Relaxed structures: Fm-3m PbS(100) on C2/c Li3TaO4(001)

2 cells of PbS(100) on 1 of Li3TaO4(001), with [010] along [1-10]; the film is strained by +0.6% and +0.3% in the plane and +0.1% along its normal. The learned potential PET-MAD placed the film on the substrate, for up to three pairs of terminations. DFT then relaxed up to 6 Å on each side of the interface, with the rest of the substrate held and the rest of the film rigid, and the same atoms of each slab alone.

The interface (30 Li, 40 O, 16 Pb, 16 S and 10 Ta atoms), relaxed in r2SCAN+rVV10:
112
Lattice="5.9714 0 0 -0.0198 5.9714 0 0 0 56" pbc="T T F"
O 3.631 5.465 6.834
O 0.967 1.978 6.909
Li 5.227 0.831 7.039
Li 2.076 3.593 7.129
Li 5.08 4.143 7.139
Ta 2.146 0.547 7.329
O 3.642 2.212 7.349
O 0.797 5.197 7.272
O 2.333 0.769 9.213
Li 0.748 2.277 9.161
Ta 3.948 2.307 9.245
O 5.16 3.726 9.208
O 5.179 0.869 9.329
Li 0.451 5.229 9.283
O 2.318 3.642 9.377
Li 3.829 5.284 9.455
O 3.622 2.334 11.241
Li 2.15 0.758 11.281
Li 5.468 0.767 11.333
Ta 2.029 3.725 11.338
O 0.794 5.15 11.286
O 0.797 2.309 11.403
O 3.643 5.137 11.442
Li 5.204 3.742 11.451
O 5.162 0.693 13.346
Li 3.721 2.259 13.299
O 2.324 3.819 13.303
O 2.313 0.696 13.449
Li 0.752 1.988 13.394
Ta 3.718 5.433 13.402
O 5.136 3.837 13.492
Li 0.727 5.316 13.482
O 0.669 2.297 15.406
Li 2.236 3.648 15.372
O 3.798 5.127 15.363
Li 2.231 1.005 15.461
O 3.792 2.3 15.509
Ta 5.217 3.532 15.453
Li 5.233 0.734 15.556
O 0.639 5.145 15.552
O 5.298 3.829 17.419
Li 3.733 5.22 17.414
O 2.183 0.684 17.461
Li 3.472 2.25 17.51
Ta 0.935 5.227 17.518
O 5.327 0.669 17.608
Li 0.829 2.236 17.598
O 2.175 3.807 17.565
O 3.781 2.169 19.521
Li 5.127 3.74 19.488
O 0.63 5.307 19.478
Ta 5.021 0.749 19.568
Li 2.484 3.726 19.576
O 3.774 5.292 19.624
Li 2.223 0.756 19.671
O 0.658 2.147 19.667
O 5.311 0.831 21.531
Li 0.709 5.243 21.549
Ta 0.744 2.443 21.626
O 2.163 3.675 21.581
Li 3.727 4.986 21.637
O 2.15 0.856 21.733
Li 3.722 2.316 21.712
O 5.286 3.671 21.684
O 0.807 2.139 23.59
O 3.636 5.293 23.635
Ta 2.198 0.529 23.709
Li 5.207 0.706 23.663
Li 5.2 3.979 23.684
O 0.778 5.261 23.747
O 3.631 2.155 23.822
Li 2.247 3.718 23.774
Li 0.715 2.36 25.523
O 2.271 0.818 25.635
Li 3.914 5.252 25.606
O 5.119 3.664 25.707
Ta 3.786 2.328 25.767
O 5.1 0.897 25.925
O 2.335 3.627 25.888
Li 0.66 5.049 25.883
Pb 0.294 1.685 28.375
S 3.476 2.022 28.438
Pb 3.152 4.807 28.428
S 0.406 4.915 28.558
S 0.36 1.867 31.305
Pb 0.321 4.845 31.327
S 3.32 4.87 31.305
Pb 3.339 1.876 31.38
Pb 0.344 1.873 34.346
S 3.329 1.873 34.346
S 0.334 4.859 34.346
Pb 3.319 4.859 34.346
S 0.344 1.873 37.32
Pb 3.329 1.873 37.32
Pb 0.334 4.859 37.32
S 3.319 4.859 37.32
Pb 0.344 1.873 40.294
S 3.329 1.873 40.294
S 0.334 4.859 40.294
Pb 3.319 4.859 40.294
S 0.344 1.873 43.269
Pb 3.329 1.873 43.269
Pb 0.334 4.859 43.269
S 3.319 4.859 43.269
Pb 0.348 1.871 46.379
S 3.336 1.864 46.418
S 0.341 4.85 46.418
Pb 3.324 4.856 46.379
S 0.353 1.861 49.147
S 3.329 4.847 49.147
Pb 3.326 1.872 49.186
Pb 0.33 4.858 49.186

The strained slab of Fm-3m PbS(100) alone (16 Pb and 16 S atoms), relaxed in r2SCAN+rVV10:
32
Lattice="5.9714 0 0 -0.0198 5.9714 0 0 0 34.56" pbc="T T F"
Pb 0.389 1.814 6.923
S 3.227 1.808 6.947
S 0.391 4.877 6.949
Pb 3.23 4.876 6.926
S 0.327 1.847 9.705
Pb 3.3 1.849 9.735
Pb 0.319 4.843 9.736
S 3.292 4.842 9.707
Pb 0.319 1.856 12.82
S 3.304 1.856 12.82
S 0.309 4.842 12.82
Pb 3.294 4.842 12.82
S 0.319 1.856 15.794
Pb 3.304 1.856 15.794
Pb 0.309 4.842 15.794
S 3.294 4.842 15.794
Pb 0.319 1.856 18.769
S 3.304 1.856 18.769
S 0.309 4.842 18.769
Pb 3.294 4.842 18.769
S 0.319 1.856 21.743
Pb 3.304 1.856 21.743
Pb 0.309 4.842 21.743
S 3.294 4.842 21.743
S 3.311 1.847 24.893
Pb 0.323 1.853 24.853
S 0.316 4.833 24.893
Pb 3.299 4.839 24.853
S 0.328 1.844 27.622
S 3.304 4.83 27.622
Pb 3.301 1.855 27.66
Pb 0.305 4.841 27.66

The interface (30 Li, 40 O, 16 Pb, 16 S and 10 Ta atoms), relaxed in r2SCAN+rVV10:
112
Lattice="5.9714 0 0 -0.0198 5.9714 0 0 0 56" pbc="T T F"
O 5.022 3.635 6.849
O 2.512 0.967 6.893
Li 0.892 2.075 7.054
Li 0.328 5.115 7.13
Li 3.65 5.215 7.1
O 5.27 0.812 7.258
Ta 3.943 2.138 7.323
O 2.321 3.66 7.336
Li 2.145 0.743 9.175
O 3.717 2.321 9.204
Ta 2.016 3.764 9.233
O 0.756 5.145 9.192
Li 5.519 0.715 9.274
O 0.841 2.291 9.328
Li 5.196 3.753 9.419
O 3.627 5.139 9.365
O 2.339 3.819 11.23
O 5.167 0.674 11.271
Li 0.757 1.998 11.317
Li 3.7 2.259 11.271
Ta 3.711 5.429 11.327
O 2.316 0.697 11.386
O 5.144 3.833 11.426
Li 0.726 5.319 11.436
O 0.669 2.297 13.333
Li 2.236 3.648 13.3
O 3.798 5.127 13.291
Li 2.231 1.005 13.388
O 3.792 2.3 13.437
Ta 5.217 3.532 13.38
Li 5.233 0.734 13.484
O 0.639 5.145 13.479
O 5.298 3.829 15.346
Li 3.733 5.22 15.342
O 2.183 0.684 15.389
Li 3.472 2.25 15.438
Ta 0.935 5.227 15.445
O 5.327 0.669 15.535
Li 0.829 2.236 15.525
O 2.175 3.807 15.492
O 3.781 2.169 17.449
Li 5.127 3.74 17.416
O 0.63 5.307 17.406
Ta 5.021 0.749 17.496
Li 2.484 3.726 17.504
Li 2.223 0.756 17.599
O 0.658 2.147 17.595
O 3.774 5.292 17.552
O 5.318 0.831 19.462
O 2.164 3.676 19.505
Li 0.723 5.242 19.457
Li 3.72 2.328 19.641
Ta 0.74 2.444 19.561
O 5.287 3.679 19.608
Li 3.725 4.971 19.553
O 2.158 0.849 19.651
Li 5.234 0.656 21.53
O 0.819 2.141 21.518
Ta 2.241 0.546 21.605
Li 5.2 3.979 21.624
O 3.639 5.279 21.563
O 3.629 2.154 21.718
Li 2.239 3.711 21.704
O 0.801 5.285 21.67
O 2.324 0.832 23.572
Li 0.775 2.254 23.643
O 5.145 3.673 23.622
O 5.192 0.805 23.731
Ta 3.953 2.207 23.695
Li 0.499 5.232 23.668
O 2.315 3.635 23.803
Li 3.779 5.22 23.761
Li 2.123 0.732 25.504
O 3.649 2.275 25.618
Li 5.186 3.944 25.599
Ta 2.131 3.786 25.744
O 0.805 5.131 25.69
Li 5.459 0.724 25.867
O 0.838 2.341 25.885
O 3.568 5.101 25.888
Pb 2.807 0.306 28.348
Pb 5.646 3.178 28.418
S 2.455 3.49 28.419
S 5.544 0.428 28.541
Pb 5.62 0.347 31.31
S 2.625 0.372 31.282
S 5.579 3.342 31.29
Pb 2.598 3.358 31.361
Pb 2.616 0.37 34.328
S 5.601 0.37 34.328
S 2.606 3.355 34.328
Pb 5.592 3.355 34.328
S 2.616 0.37 37.302
Pb 5.601 0.37 37.302
Pb 2.606 3.355 37.302
S 5.592 3.355 37.302
Pb 2.616 0.37 40.277
S 5.601 0.37 40.277
S 2.606 3.355 40.277
Pb 5.592 3.355 40.277
S 2.616 0.37 43.251
Pb 5.601 0.37 43.251
Pb 2.606 3.355 43.251
S 5.592 3.355 43.251
Pb 2.62 0.367 46.361
S 5.609 0.361 46.401
S 2.613 3.347 46.401
Pb 5.596 3.353 46.361
S 2.625 0.358 49.13
S 5.601 3.343 49.13
Pb 5.598 0.369 49.168
Pb 2.602 3.354 49.168
